Relaxed structures from a DFT study of F2 adsorbed on Ge(100)-(2×1), with one H on each dimer atom

They can include metastable forms and reference structures, such as a clean host or a free molecule. Learned potentials proposed many of the starting structures, and made any amorphous part.

A slab (F2Ge56H24), relaxed in r2SCAN+rVV10 with the first 32 atoms held:
82
Lattice="11.3135 0 0 0 11.3135 0 0 0 28" pbc="T T F"
H 3.677 0.849 5.007
H 9.331 0.846 5
H 4.808 1.98 5.007
H 10.467 1.982 5
H 0.846 3.674 5
H 6.505 3.677 5.007
H 1.982 4.811 5
H 7.637 4.808 5.007
H 3.674 6.503 5
H 9.334 6.505 5.007
H 4.811 7.639 5
H 10.465 7.637 5.007
H 0.849 9.334 5.007
H 6.503 9.331 5
H 1.98 10.465 5.007
H 7.639 10.467 5
Ge 2.828 0 5.937
Ge 8.485 0 5.937
Ge 0 2.828 5.937
Ge 5.657 2.828 5.937
Ge 2.828 5.657 5.937
Ge 8.485 5.657 5.937
Ge 0 8.485 5.937
Ge 5.657 8.485 5.937
Ge 1.414 1.414 7.352
Ge 7.071 1.414 7.352
Ge 4.243 4.243 7.352
Ge 9.899 4.243 7.352
Ge 1.414 7.071 7.352
Ge 7.071 7.071 7.352
Ge 4.243 9.899 7.352
Ge 9.899 9.899 7.352
Ge 11.288 0.025 8.761
Ge 2.817 2.826 8.758
Ge 8.504 2.809 8.755
Ge 0.016 5.654 8.754
Ge 5.631 5.683 8.761
Ge 2.856 8.457 8.762
Ge 8.488 8.496 8.758
Ge 5.659 11.298 8.754
Ge 4.218 1.379 10.132
Ge 7.069 4.244 10.08
Ge 9.934 7.095 10.132
Ge 1.415 9.898 10.083
Ge 1.42 4.246 10.196
Ge 7.067 9.894 10.196
Ge 9.893 1.421 10.252
Ge 4.243 7.071 10.269
Ge 5.649 2.826 11.441
Ge 8.487 5.664 11.441
Ge 0.048 8.529 11.522
Ge 2.784 11.266 11.521
Ge 0.002 2.879 11.664
Ge 2.802 5.627 11.687
Ge 5.686 8.511 11.687
Ge 8.434 11.312 11.664
Ge 1.478 1.417 12.98
Ge 6.977 1.495 12.992
Ge 4.323 4.161 12.992
Ge 9.819 4.336 12.992
Ge 7.153 6.99 12.992
Ge 1.34 7.104 13.041
Ge 9.896 9.836 12.98
Ge 4.21 9.973 13.041
Ge 7.963 3.35 14.242
Ge 6.196 5.117 14.247
Ge 5.128 0.549 14.289
Ge 3.359 2.312 14.272
Ge 10.764 6.186 14.289
Ge 9.001 7.955 14.272
Ge 3.128 8.185 14.306
Ge 0.022 11.291 14.288
H 4.224 7.089 14.374
F 1.145 10.168 15.063
H 10.637 0.678 15.468
H 5.516 0.188 15.73
H 2.971 2.695 15.708
H 8.351 2.962 15.68
H 5.833 5.48 15.695
H 11.125 5.799 15.73
H 8.618 8.342 15.708
F 2.865 8.447 16.009

A slab (F2Ge56H24), relaxed in r2SCAN+rVV10 with the first 32 atoms held:
82
Lattice="11.3135 0 0 0 11.3135 0 0 0 28" pbc="T T F"
H 3.677 0.849 5.007
H 9.331 0.846 5
H 4.808 1.98 5.007
H 10.467 1.982 5
H 0.846 3.674 5
H 6.505 3.677 5.007
H 1.982 4.811 5
H 7.637 4.808 5.007
H 3.674 6.503 5
H 9.334 6.505 5.007
H 4.811 7.639 5
H 10.465 7.637 5.007
H 0.849 9.334 5.007
H 6.503 9.331 5
H 1.98 10.465 5.007
H 7.639 10.467 5
Ge 2.828 0 5.937
Ge 8.485 0 5.937
Ge 0 2.828 5.937
Ge 5.657 2.828 5.937
Ge 2.828 5.657 5.937
Ge 8.485 5.657 5.937
Ge 0 8.485 5.937
Ge 5.657 8.485 5.937
Ge 1.414 1.414 7.352
Ge 7.071 1.414 7.352
Ge 4.243 4.243 7.352
Ge 9.899 4.243 7.352
Ge 1.414 7.071 7.352
Ge 7.071 7.071 7.352
Ge 4.243 9.899 7.352
Ge 9.899 9.899 7.352
Ge 11.292 0.021 8.76
Ge 8.51 2.804 8.759
Ge 2.806 2.853 8.758
Ge 0.018 5.636 8.757
Ge 5.635 5.679 8.759
Ge 2.85 8.464 8.759
Ge 8.463 8.506 8.759
Ge 5.679 11.292 8.754
Ge 4.241 1.41 10.078
Ge 7.073 4.241 10.082
Ge 9.9 7.073 10.089
Ge 1.412 9.897 10.088
Ge 1.41 4.247 10.249
Ge 7.071 9.903 10.249
Ge 9.902 1.413 10.258
Ge 4.24 7.07 10.254
Ge 2.828 0 11.446
Ge 5.66 2.82 11.437
Ge 8.486 5.653 11.452
Ge 0.008 8.476 11.455
Ge 0.006 2.83 11.714
Ge 2.813 5.666 11.711
Ge 5.648 8.499 11.706
Ge 8.489 11.306 11.715
Ge 1.499 1.332 13.004
Ge 6.987 1.484 13.001
Ge 4.284 4.138 12.974
Ge 9.832 4.33 13.011
Ge 7.171 7.034 12.997
Ge 1.339 7.155 13.026
Ge 9.99 9.816 13.003
Ge 4.153 9.984 13.008
Ge 6.21 5.092 14.133
Ge 5.123 0.529 14.267
Ge 3.358 2.292 14.274
Ge 7.983 3.329 14.262
Ge 10.796 6.184 14.284
Ge 9.038 7.957 14.278
Ge 2.3 9.018 14.282
Ge 0.537 10.784 14.262
F 3.158 5.844 15.542
H 5.508 0.151 15.707
H 2.985 2.688 15.709
H 8.299 3.004 15.729
H 11.162 5.803 15.725
H 8.637 8.34 15.711
H 2.675 8.668 15.726
H 0.148 11.171 15.699
F 5.66 5.526 15.805
H 4.073 5.752 15.768
